Relaxed point defects in BaPdS2 (Cmcm)

Each is one defect in a periodic cell, named by the atoms that it adds and removes. Nearby atoms may have rearranged, and its site needn't be the most stable one. Unless it was free, the lattice is the bulk crystal's, which may come from another functional.

One S vacancy (Ba16Pd16S31), relaxed in r2SCANh:
63
Lattice="6.8298 -10.6957 0 13.6596 0 0 -6.8298 0 11.3102" pbc="T T T"
Pd 10.274 -5.345 0.004
Pd 20.271 -10.603 0.103
S 15.069 -9.753 1.414
S 11.833 -9.666 1.414
S 18.69 -9.515 1.414
Ba 6.843 -6.99 1.414
Ba 13.587 -6.984 1.414
S 5.046 -4.376 1.414
S 15.484 -4.395 1.414
S 8.664 -4.339 1.414
S 11.862 -4.317 1.414
Ba 3.421 -1.677 1.414
Ba 10.311 -1.577 1.414
Pd 6.611 -10.603 2.725
Pd 3.438 -5.376 2.831
Pd 10.274 -5.345 2.824
Pd 6.661 -0.009 2.845
S 1.547 -0.805 3.898
Ba 3.445 -9.093 4.249
S 1.83 -6.362 4.249
S 8.679 -6.4 4.218
S 11.899 -6.316 4.235
Ba 6.872 -3.751 4.235
Ba 0.062 -3.67 4.201
S 8.352 -0.958 4.167
S 5.043 -6.365 4.252
S -1.71 -1.095 4.349
Ba 10.386 -9.07 4.443
S 5.181 -1.077 4.367
Pd 6.868 -10.668 5.516
Pd 10.278 -5.36 5.647
Pd 3.442 -5.361 5.663
Pd 6.841 -0.04 5.72
S 8.476 -9.755 7.018
S 5.289 -9.67 7
Ba 10.346 -1.653 7.018
S 15.306 -9.755 7.12
S 12.119 -9.67 7.137
Ba 6.925 -6.971 7.052
Ba 13.755 -6.971 7.086
S 5.055 -4.392 7.077
S 11.885 -4.392 7.061
S 1.844 -4.327 7.079
S 8.674 -4.327 7.058
Ba 3.516 -1.653 7.12
Pd 0.011 -0.04 8.418
Pd 3.448 -5.36 8.491
Pd 10.272 -5.361 8.475
Pd 13.698 -10.668 8.622
Ba 3.556 -9.07 9.695
S -1.649 -1.077 9.771
S 5.12 -1.095 9.789
Ba 10.275 -9.093 9.889
S -1.787 -6.365 9.886
S 1.849 -6.4 9.92
S 8.66 -6.362 9.888
S 5.069 -6.316 9.903
Ba 0.042 -3.751 9.903
Ba 6.892 -3.67 9.937
S 1.522 -0.958 9.971
S -5.283 -0.805 10.24
Pd -3.392 -5.376 11.306
Pd -0.169 -0.009 11.293
